Relaxed crystal structures

K15BiO4(PO4)4 (I-4), relaxed in r2SCAN:
{"group": "I-4", "cell": {"a": 13.639, "c": 7.501}, "sites": [["Bi", "2a", 0, 0, 0], ["K", "2b", 0, 0, 0.5], ["K", "2c", 0, 0.5, 0.25], ["K", "2d", 0, 0.5, 0.75], ["K", "8g", 0.2939, 0.0933, 0.0825], ["K", "8g", 0.204, 0.8707, 0.2395], ["K", "8g", 0.2369, 0.9074, 0.7344], ["P", "8g", 0.3998, 0.8152, -0.0212], ["O", "8g", 0.1068, 0.0437, 0.1649], ["O", "8g", 0.5017, 0.801, 0.0656], ["O", "8g", 0.4067, 0.7987, 0.7747], ["O", "8g", 0.3652, 0.9215, 0.0175], ["O", "8g", 0.3221, 0.7438, 1.0556]]}

K14AgBiO4(PO4)4 (P1), relaxed in r2SCAN:
{"group": "P1", "cell": {"a": 7.724, "b": 9.924, "c": 10.261, "alpha": 83.65, "beta": 68.18, "gamma": 70.13}, "sites": [["K", "1a", 0, 0, 0], ["K", "1a", -0.0364, 0.078, 0.334], ["K", "1a", 0.1267, 0.2845, 0.8435], ["K", "1a", 0.1391, 0.4395, 0.1188], ["K", "1a", 0.1534, 0.5064, 0.5236], ["K", "1a", 0.2721, 0.7096, 0.1599], ["Ag", "1a", 0.387, 0.8375, 0.757], ["K", "1a", 0.353, 0.8237, 0.4482], ["K", "1a", 0.468, 0.1061, 0.2509], ["K", "1a", 0.5216, 0.0836, 0.5719], ["K", "1a", 0.6129, 0.227, 0.8615], ["K", "1a", 0.6555, 0.4795, 0.5334], ["K", "1a", 0.6755, 0.5407, 0.8406], ["K", "1a", 0.7824, 0.7298, 0.1073], ["K", "1a", 0.8792, 0.858, 0.7172], ["Bi", "1a", 0.6349, 0.3908, 0.2185], ["P", "1a", 0.0074, 0.1624, 0.6164], ["P", "1a", 0.2006, 0.5998, 0.8177], ["P", "1a", 0.4718, 0.9515, 0.9828], ["P", "1a", 0.8484, 0.7654, 0.4137], ["O", "1a", 0.009, 0.5735, 0.8305], ["O", "1a", 0.0167, 0.8031, 0.4323], ["O", "1a", 0.0619, 0.0722, 0.7381], ["O", "1a", 0.1613, 0.6906, 0.9455], ["O", "1a", 0.1863, 0.1199, 0.4782], ["O", "1a", 0.2695, 0.6824, 0.6802], ["O", "1a", 0.2971, 0.9795, 0.1237], ["O", "1a", 0.3633, 0.4545, 0.8107], ["O", "1a", 0.4094, 0.0424, 0.8641], ["O", "1a", 0.498, 0.3842, 0.0894], ["O", "1a", 0.5429, 0.2896, 0.397], ["O", "1a", 0.5436, 0.7918, 0.9395], ["O", "1a", 0.548, 0.5942, 0.2807], ["O", "1a", 0.6443, 0.987, 0.9974], ["O", "1a", 0.6992, 0.7472, 0.5608], ["O", "1a", 0.7404, 0.8879, 0.3344], ["O", "1a", 0.8294, 0.1343, 0.6032], ["O", "1a", 0.9211, 0.2837, 0.1193], ["O", "1a", 0.94, 0.6222, 0.3292], ["O", "1a", 0.9465, 0.3239, 0.6539]]}

Cs15V(PO4)4Se4 (I-4), relaxed in r2SCAN:
{"group": "I-4", "cell": {"a": 16.082, "c": 8.162}, "sites": [["V", "2a", 0, 0, 0], ["Cs", "2b", 0, 0, 0.5], ["Cs", "2c", 0, 0.5, 0.25], ["Cs", "2d", 0, 0.5, 0.75], ["Cs", "8g", 0.3143, 0.0837, 0.0869], ["Cs", "8g", 0.1997, 0.8415, 0.23], ["Cs", "8g", 0.2513, 0.9187, 0.7173], ["P", "8g", 0.3987, 0.8284, 0.9824], ["Se", "8g", 0.1086, 0.042, 0.1545], ["O", "8g", 0.487, 0.8252, 0.0591], ["O", "8g", 0.4049, 0.8167, 0.7929], ["O", "8g", 0.3608, 0.9157, 0.0199], ["O", "8g", 0.3406, 0.7606, 0.0544]]}

Cs15Bi(PO4)4Se4 (P1), relaxed in r2SCAN:
{"group": "P1", "cell": {"a": 8.237, "b": 14.541, "c": 10.907, "alpha": 79.98, "beta": 70.36, "gamma": 65.9}, "sites": [["Cs", "1a", 0.472, 0.073, 0.983], ["Cs", "1a", 0.7336, 0.4252, 0.4405], ["Cs", "1a", 0.2377, 0.4237, 0.4044], ["Cs", "1a", 0.007, 0.3375, 0.7191], ["Cs", "1a", 0.15, 0.6577, 0.1388], ["Cs", "1a", 0.2027, 0.661, 0.5173], ["Cs", "1a", 0.6273, 0.1758, 0.342], ["Cs", "1a", 0.4649, -0.1003, 0.6033], ["Cs", "1a", 0.1627, 0.9523, 0.3174], ["Cs", "1a", 0.8542, 0.6104, 0.8502], ["Cs", "1a", 0.519, 0.3218, 0.0141], ["Cs", "1a", 0.8448, 0.1468, 0.6297], ["Cs", "1a", 0.6392, 0.71, 0.2415], ["Cs", "1a", 0.4436, 0.5796, 0.7823], ["Cs", "1a", 0.0308, 0.3057, 0.0881], ["Bi", "1a", 0.0397, 0.9336, -0.0273], ["Se", "1a", -0.0068, 0.12, 0.9223], ["Se", "1a", 0.3791, 0.8412, -0.0179], ["Se", "1a", 0.9807, 0.8629, 0.796], ["Se", "1a", 0.803, -0.0769, 0.1951], ["P", "1a", 0.1877, 0.1745, 0.3597], ["P", "1a", 0.7813, 0.6435, 0.5298], ["P", "1a", 0.4188, 0.3521, 0.7101], ["P", "1a", 0.5966, 0.5003, 0.1556], ["O", "1a", 0.3101, 0.2117, 0.2352], ["O", "1a", 0.8266, 0.5424, 0.6118], ["O", "1a", 0.4785, 0.2946, 0.5852], ["O", "1a", 0.4406, 0.5732, 0.2614], ["O", "1a", 1.0263, 0.1633, 0.3262], ["O", "1a", 0.5787, 0.6798, 0.5217], ["O", "1a", 0.5938, 0.359, 0.7274], ["O", "1a", 0.7798, 0.5168, 0.1283], ["O", "1a", 0.1015, 0.2529, 0.4661], ["O", "1a", 0.9206, 0.6258, 0.391], ["O", "1a", 0.2748, 0.4604, 0.6947], ["O", "1a", 0.6219, 0.3905, 0.2074], ["O", "1a", 0.3035, 0.0703, 0.4106], ["O", "1a", 0.799, 0.7231, 0.5963], ["O", "1a", 0.3329, 0.295, 0.8315], ["O", "1a", 0.5406, 0.5206, 0.0282]]}

Cs14(Te3)(PO4)4 (P1), relaxed in r2SCAN:
{"group": "P1", "cell": {"a": 8.049, "b": 11.501, "c": 11.665, "alpha": 84, "beta": 71.01, "gamma": 68.54}, "sites": [["Cs", "1a", 0.75, 0.5, 0.5], ["Cs", "1a", 0.2605, 0.5037, 0.4974], ["Cs", "1a", -0.0033, 0.3949, 0.784], ["Cs", "1a", 0.1568, 0.6146, 0.2082], ["Cs", "1a", 0.1978, 0.8084, 0.644], ["Cs", "1a", 0.6366, 0.2066, 0.3548], ["Cs", "1a", 0.4315, 0.0768, 0.6384], ["Cs", "1a", 0.1248, 0.9342, 0.3299], ["Cs", "1a", 0.9226, 0.6749, 0.9435], ["Cs", "1a", 0.5583, 0.325, 0.0474], ["Cs", "1a", 0.8161, 0.1553, 0.6807], ["Cs", "1a", 0.6135, 0.8399, 0.3413], ["Cs", "1a", 0.5059, 0.6936, 0.8553], ["Cs", "1a", 0.0509, 0.3202, 0.1457], ["Te", "1a", 0.8674, 0.971, 0.0854], ["Te", "1a", 0.4633, 1.0078, -0.0012], ["Te", "1a", 0.1416, 0.0512, 0.9301], ["P", "1a", 0.1593, 0.2224, 0.4258], ["P", "1a", 0.8161, 0.7792, 0.5766], ["P", "1a", 0.411, 0.4359, 0.7826], ["P", "1a", 0.6133, 0.5719, 0.2103], ["O", "1a", 0.2373, 0.3096, 0.3304], ["O", "1a", 0.8903, 0.693, 0.6742], ["O", "1a", 0.4267, 0.3346, 0.6974], ["O", "1a", 0.4393, 0.6716, 0.2949], ["O", "1a", 0.9844, 0.2113, 0.4051], ["O", "1a", 0.6064, 0.7978, 0.6003], ["O", "1a", 0.6084, 0.4128, 0.7931], ["O", "1a", 0.7951, 0.5936, 0.2052], ["O", "1a", 0.1002, 0.2802, 0.5544], ["O", "1a", 0.9324, 0.7173, 0.4491], ["O", "1a", 0.3385, 0.5666, 0.7271], ["O", "1a", 0.6222, 0.4405, 0.2628], ["O", "1a", 0.311, 0.0904, 0.4199], ["O", "1a", 0.8379, 0.9081, 0.5775], ["O", "1a", 0.2712, 0.4338, 0.9105], ["O", "1a", 0.5983, 0.5764, 0.0805]]}

Cs12P4O3Se5S8 (P1), relaxed in r2SCAN:
{"group": "P1", "cell": {"a": 9.699, "b": 11.56, "c": 9.604, "alpha": 91.69, "beta": 90.92, "gamma": 89.95}, "sites": [["Cs", "1a", 0.053, 0.045, 0.21], ["Cs", "1a", 0.0797, 0.4154, 0.2527], ["Cs", "1a", 0.5213, 0.0383, 0.2856], ["Cs", "1a", 0.5279, 0.4285, 0.2846], ["Cs", "1a", 0.9669, 0.9409, 0.7892], ["Cs", "1a", 0.9684, 0.4978, 0.7526], ["Cs", "1a", 0.4703, 0.941, 0.6911], ["Cs", "1a", 0.4758, 0.5082, 0.6727], ["Cs", "1a", 0.7656, 0.2004, 0.6017], ["Cs", "1a", 0.3337, 0.2391, 0.8621], ["Cs", "1a", 0.1552, 0.7618, 0.3888], ["Cs", "1a", 0.6624, 0.7187, 0.0825], ["P", "1a", 0.3114, 0.2426, 0.4764], ["P", "1a", 0.774, 0.235, 0.014], ["P", "1a", 0.7232, 0.7347, 0.5004], ["P", "1a", 0.2242, 0.7158, 0.9605], ["Se", "1a", 0.1727, 0.0999, 0.555], ["O", "1a", 0.3063, 0.2316, 0.3166], ["O", "1a", 0.4578, 0.2196, 0.5355], ["O", "1a", 0.2559, 0.3592, 0.53], ["S", "1a", 0.7867, 0.2387, 0.2278], ["S", "1a", 0.9697, 0.2329, 0.9351], ["S", "1a", 0.6712, 0.0878, 0.9476], ["S", "1a", 0.671, 0.3772, 0.9445], ["S", "1a", 0.724, 0.7252, 0.7127], ["S", "1a", 0.5244, 0.7308, 0.4217], ["S", "1a", 0.8269, 0.5949, 0.4172], ["S", "1a", 0.8126, 0.8881, 0.4458], ["Se", "1a", 0.2176, 0.7195, 0.7321], ["Se", "1a", 0.0169, 0.7107, 0.0482], ["Se", "1a", 0.3356, 0.5578, 0.0198], ["Se", "1a", 0.3296, 0.8746, 0.0382]]}

K14(Se3)(PO4)4 (P1), relaxed in r2SCAN:
{"group": "P1", "cell": {"a": 7.516, "b": 10.277, "c": 10.327, "alpha": 83.31, "beta": 69.82, "gamma": 67.6}, "sites": [["K", "1a", 0.75, 0.5, 0.5], ["K", "1a", 0.2598, 0.4978, 0.4971], ["K", "1a", 0.9723, 0.4153, 0.7961], ["K", "1a", 0.1706, 0.5943, 0.1932], ["K", "1a", 0.2394, 0.8084, 0.589], ["K", "1a", 0.6482, 0.1921, 0.3763], ["K", "1a", 0.4246, 0.0803, 0.6495], ["K", "1a", 0.1429, 0.9286, 0.3086], ["K", "1a", 0.9214, 0.6941, 0.9323], ["K", "1a", 0.5506, 0.3113, 0.0635], ["K", "1a", 0.8148, 0.1546, 0.683], ["K", "1a", 0.6401, 0.8401, 0.324], ["K", "1a", 0.4959, 0.7066, 0.8523], ["K", "1a", 0.0511, 0.3167, 0.1439], ["Se", "1a", 0.8897, 0.9731, 0.0847], ["Se", "1a", 0.415, 0.0175, 0.9908], ["Se", "1a", 0.1172, 0.0712, 0.9317], ["P", "1a", 0.1682, 0.215, 0.4244], ["P", "1a", 0.8186, 0.7827, 0.5714], ["P", "1a", 0.4089, 0.4396, 0.786], ["P", "1a", 0.6153, 0.572, 0.2116], ["O", "1a", 0.259, 0.3092, 0.3145], ["O", "1a", 0.983, 0.2037, 0.3991], ["O", "1a", 0.096, 0.283, 0.569], ["O", "1a", 0.33, 0.0656, 0.4226], ["O", "1a", 0.8891, 0.6873, 0.6854], ["O", "1a", 0.5935, 0.8056, 0.5948], ["O", "1a", 0.9513, 0.7092, 0.4292], ["O", "1a", 0.841, 0.9272, 0.5699], ["O", "1a", 0.4308, 0.327, 0.6877], ["O", "1a", 0.6186, 0.4085, 0.8026], ["O", "1a", 0.3397, 0.5859, 0.7204], ["O", "1a", 0.2479, 0.4418, 0.9294], ["O", "1a", 0.4346, 0.6808, 0.3189], ["O", "1a", 0.8148, 0.5946, 0.1939], ["O", "1a", 0.6328, 0.4227, 0.2674], ["O", "1a", 0.5813, 0.5847, 0.0707]]}

Na14(Se3)(PO4)4 (P1), relaxed in r2SCAN:
{"group": "P1", "cell": {"a": 6.867, "b": 9.262, "c": 8.948, "alpha": 83.29, "beta": 73.67, "gamma": 69.91}, "sites": [["Na", "1a", 0, 0, 0], ["Na", "1a", 0.0662, 0.0616, 0.3238], ["Na", "1a", 0.1686, 0.1939, 0.6136], ["Na", "1a", 0.2133, 0.3615, 0.2365], ["Na", "1a", 0.2762, 0.5763, 0.8503], ["Na", "1a", 0.3192, 0.4603, 0.5327], ["Na", "1a", 0.4569, 0.9827, 0.06], ["Na", "1a", 0.4554, 0.7502, 0.3947], ["Na", "1a", 0.6046, 0.2741, 0.9131], ["Na", "1a", 0.6583, 0.1555, 0.5945], ["Na", "1a", 0.716, 0.368, 0.2126], ["Na", "1a", 0.7612, 0.5314, 0.839], ["Na", "1a", 0.8584, 0.6686, 0.1361], ["Na", "1a", 0.9169, 0.7373, 0.4549], ["P", "1a", 0.1116, 0.2868, 0.9393], ["P", "1a", 0.3494, 0.647, 0.1374], ["P", "1a", 0.5732, 0.0861, 0.3094], ["P", "1a", 0.8114, 0.4457, 0.5146], ["O", "1a", 1.0076, 0.451, 0.0056], ["O", "1a", 0.1476, 0.1736, 0.079], ["O", "1a", 0.3233, 0.2778, 0.8151], ["O", "1a", 0.9558, 0.2499, 0.8668], ["O", "1a", 0.1565, 0.7453, 0.0743], ["O", "1a", 0.2707, 0.6013, 0.3104], ["O", "1a", 0.4659, 0.4963, 0.0431], ["O", "1a", 0.5105, 0.7318, 0.1256], ["O", "1a", 0.4095, 0.0009, 0.3342], ["O", "1a", 0.4655, 0.2361, 0.4055], ["O", "1a", 0.6344, 0.1334, 0.135], ["O", "1a", 0.7762, 0.9868, 0.359], ["O", "1a", 0.6018, 0.4504, 0.6405], ["O", "1a", 0.7657, 0.5598, 0.3774], ["O", "1a", 0.9191, 0.2824, 0.4467], ["O", "1a", 0.9671, 0.4846, 0.5854], ["Se", "1a", 0.0973, 0.8954, 0.6352], ["Se", "1a", 0.5096, 0.8638, 0.733], ["Se", "1a", 0.8205, 0.8299, 0.8248]]}

K14(TeSe2)(PO4)4 (P1), relaxed in r2SCAN:
{"group": "P1", "cell": {"a": 7.558, "b": 9.953, "c": 10.076, "alpha": 85.52, "beta": 72.7, "gamma": 71.35}, "sites": [["K", "1a", 0, 0, 0], ["K", "1a", 0.0223, 0.0509, 0.3222], ["K", "1a", 0.158, 0.1924, 0.6217], ["K", "1a", 0.2035, 0.3516, 0.2577], ["K", "1a", 0.2749, 0.5767, 0.8563], ["K", "1a", 0.3291, 0.4661, 0.5386], ["K", "1a", 0.4297, 0.9608, 0.0811], ["K", "1a", 0.4666, 0.7701, 0.4119], ["K", "1a", 0.5767, 0.2599, 0.941], ["K", "1a", 0.6387, 0.1602, 0.6212], ["K", "1a", 0.7079, 0.3766, 0.2197], ["K", "1a", 0.7552, 0.53, 0.8533], ["K", "1a", 0.8789, 0.6776, 0.1621], ["K", "1a", 0.9186, 0.7276, 0.4667], ["P", "1a", 0.1024, 0.2988, 0.9483], ["P", "1a", 0.3598, 0.6444, 0.1594], ["P", "1a", 0.5506, 0.0821, 0.3187], ["P", "1a", 0.8082, 0.4332, 0.5266], ["O", "1a", 0.0117, 0.4504, 0.0139], ["O", "1a", 0.1576, 0.1929, 0.0624], ["O", "1a", 0.1963, 0.7664, 0.1203], ["O", "1a", 0.2842, 0.6022, 0.3125], ["O", "1a", 0.2834, 0.2957, 0.8237], ["O", "1a", 0.3641, 0.0393, 0.3411], ["O", "1a", 0.4217, 0.5112, 0.0651], ["O", "1a", 0.4972, 0.2156, 0.4104], ["O", "1a", 0.5403, 0.6922, 0.1437], ["O", "1a", 0.6255, 0.4379, 0.6503], ["O", "1a", 0.6241, 0.1212, 0.1641], ["O", "1a", 0.7125, 0.9573, 0.3553], ["O", "1a", 0.7548, 0.5392, 0.4121], ["O", "1a", 0.8977, 0.2818, 0.4607], ["O", "1a", 0.9487, 0.2601, 0.8988], ["O", "1a", 0.9626, 0.4692, 0.5772], ["Se", "1a", 0.0712, 0.8879, 0.6581], ["Te", "1a", 0.4893, 0.8632, 0.7438], ["Se", "1a", 0.7974, 0.8449, 0.825]]}

K14(Se3)(PO4)4 (P1), relaxed in r2SCAN:
{"group": "P1", "cell": {"a": 7.626, "b": 9.84, "c": 10.016, "alpha": 85.59, "beta": 72.53, "gamma": 71.07}, "sites": [["K", "1a", 0, 0, 0], ["K", "1a", 0.0168, 0.0407, 0.3301], ["K", "1a", 0.1489, 0.186, 0.6273], ["K", "1a", 0.1895, 0.3532, 0.267], ["K", "1a", 0.2717, 0.5829, 0.8658], ["K", "1a", 0.3118, 0.4661, 0.5512], ["K", "1a", 0.4149, 0.9616, 0.0862], ["K", "1a", 0.4564, 0.7687, 0.4282], ["K", "1a", 0.5716, 0.2586, 0.9442], ["K", "1a", 0.6238, 0.1533, 0.6257], ["K", "1a", 0.702, 0.3739, 0.2253], ["K", "1a", 0.7439, 0.536, 0.8618], ["K", "1a", 0.8632, 0.685, 0.1714], ["K", "1a", 0.9006, 0.7257, 0.4801], ["P", "1a", 0.0931, 0.302, 0.9535], ["P", "1a", 0.3486, 0.6453, 0.1693], ["P", "1a", 0.5411, 0.08, 0.3248], ["P", "1a", 0.7967, 0.4292, 0.5351], ["O", "1a", 0.0042, 0.4565, 0.0176], ["O", "1a", 0.1446, 0.1957, 0.0697], ["O", "1a", 0.191, 0.7673, 0.1224], ["O", "1a", 0.2642, 0.6082, 0.3236], ["O", "1a", 0.275, 0.2945, 0.8284], ["O", "1a", 0.3565, 0.0368, 0.3464], ["O", "1a", 0.4152, 0.5081, 0.0763], ["O", "1a", 0.4832, 0.2188, 0.4135], ["O", "1a", 0.5265, 0.6934, 0.157], ["O", "1a", 0.613, 0.4381, 0.6592], ["O", "1a", 0.6225, 0.112, 0.1682], ["O", "1a", 0.6976, 0.9562, 0.3697], ["O", "1a", 0.7472, 0.5358, 0.4188], ["O", "1a", 0.8845, 0.275, 0.4703], ["O", "1a", 0.9405, 0.2632, 0.904], ["O", "1a", 0.9505, 0.4643, 0.586], ["Se", "1a", 0.0607, 0.8764, 0.6685], ["Se", "1a", 0.5158, 0.8589, 0.7528], ["Se", "1a", 0.776, 0.8582, 0.8364]]}

Rb3K11(Se3)(PO4)4 (P1), relaxed in r2SCAN:
{"group": "P1", "cell": {"a": 7.668, "b": 9.866, "c": 10.264, "alpha": 86.85, "beta": 72.47, "gamma": 70.86}, "sites": [["K", "1a", 0, 0, 0], ["K", "1a", 0.0059, 0.0188, 0.3471], ["K", "1a", 0.1324, 0.1788, 0.6278], ["Rb", "1a", 0.1747, 0.3493, 0.2682], ["K", "1a", 0.2683, 0.5777, 0.8659], ["K", "1a", 0.298, 0.4637, 0.5483], ["K", "1a", 0.4049, 0.9544, 0.0917], ["K", "1a", 0.4455, 0.765, 0.4294], ["K", "1a", 0.549, 0.2578, 0.9546], ["K", "1a", 0.5981, 0.1631, 0.6274], ["Rb", "1a", 0.6968, 0.3662, 0.2224], ["Rb", "1a", 0.7343, 0.5511, 0.8639], ["K", "1a", 0.8556, 0.6873, 0.1734], ["K", "1a", 0.882, 0.7206, 0.4857], ["P", "1a", 0.0924, 0.3018, 0.9447], ["P", "1a", 0.3337, 0.6494, 0.175], ["P", "1a", 0.5312, 0.0695, 0.3255], ["P", "1a", 0.783, 0.4255, 0.5359], ["O", "1a", 0.0043, 0.4539, 0.0167], ["O", "1a", 0.1665, 0.1915, 0.046], ["O", "1a", 0.1797, 0.7755, 0.132], ["O", "1a", 0.2475, 0.6159, 0.3258], ["O", "1a", 0.2604, 0.3028, 0.815], ["O", "1a", 0.3458, 0.0291, 0.346], ["O", "1a", 0.3935, 0.5137, 0.0811], ["O", "1a", 0.4741, 0.2079, 0.4148], ["O", "1a", 0.5159, 0.6904, 0.163], ["O", "1a", 0.5979, 0.4421, 0.6573], ["O", "1a", 0.6131, 0.0995, 0.1724], ["O", "1a", 0.6864, 0.944, 0.3667], ["O", "1a", 0.7366, 0.5308, 0.4229], ["O", "1a", 0.8654, 0.2693, 0.4737], ["O", "1a", 0.9341, 0.2612, 0.9061], ["O", "1a", 0.9403, 0.4574, 0.583], ["Se", "1a", 0.0571, 0.8517, 0.6763], ["Se", "1a", 0.4972, 0.8709, 0.7502], ["Se", "1a", 0.7414, 0.903, 0.8306]]}

Rb3K11(Se3)(PO4)4 (P1), relaxed in r2SCAN:
{"group": "P1", "cell": {"a": 5.755, "b": 6.063, "c": 25.558, "alpha": 100.37, "beta": 85.51, "gamma": 122.02}, "sites": [["P", "1a", 0, 0, 0], ["P", "1a", 0.3667, 0.7861, 0.1813], ["P", "1a", 0.702, 0.6552, 0.3644], ["P", "1a", 0.0195, 0.3896, 0.5454], ["O", "1a", 0.2392, 1.0184, 0.0281], ["O", "1a", 0.7629, 0.7105, 0.9855], ["O", "1a", 0.8902, 0.1519, 0.0387], ["O", "1a", 0.1009, 0.1271, 0.9486], ["O", "1a", 0.129, 0.7547, 0.15], ["O", "1a", 0.5904, 0.0822, 0.1969], ["O", "1a", 0.4973, 0.6463, 0.1453], ["O", "1a", 0.256, 0.6538, 0.2313], ["O", "1a", 0.919, 0.5939, 0.3776], ["O", "1a", 0.4599, 0.4087, 0.3321], ["O", "1a", 0.5977, 0.7488, 0.4161], ["O", "1a", 0.8393, 0.8803, 0.3304], ["O", "1a", -0.2274, 0.3259, 0.5121], ["O", "1a", 0.2103, 0.6948, 0.5602], ["O", "1a", 0.1825, 0.2762, 0.5128], ["O", "1a", -0.08, 0.2648, 0.5967], ["K", "1a", 0.3412, 0.6615, 0.0498], ["K", "1a", 0.6533, 0.2424, 0.9676], ["K", "1a", 0.654, 0.3344, 0.1055], ["K", "1a", 0.7122, 0.5741, 0.2325], ["K", "1a", 0.0126, 0.0985, 0.1361], ["K", "1a", -0.0061, 0.2782, 0.2845], ["K", "1a", 0.0478, 0.2901, 0.4143], ["K", "1a", 0.3611, 0.9328, 0.3263], ["K", "1a", 0.3082, 0.933, 0.4644], ["K", "1a", 0.405, 0.1949, 0.5928], ["K", "1a", 0.6895, 0.7355, 0.5164], ["Rb", "1a", 1.1962, 0.69, 0.6728], ["Rb", "1a", 0.414, 0.5698, 0.9015], ["Rb", "1a", 0.0562, 0.8742, 0.8236], ["Se", "1a", 0.7472, 0.2274, 0.7514], ["Se", "1a", 0.4321, 0.3531, 0.738], ["Se", "1a", 0.7507, 0.2287, 0.8438]]}
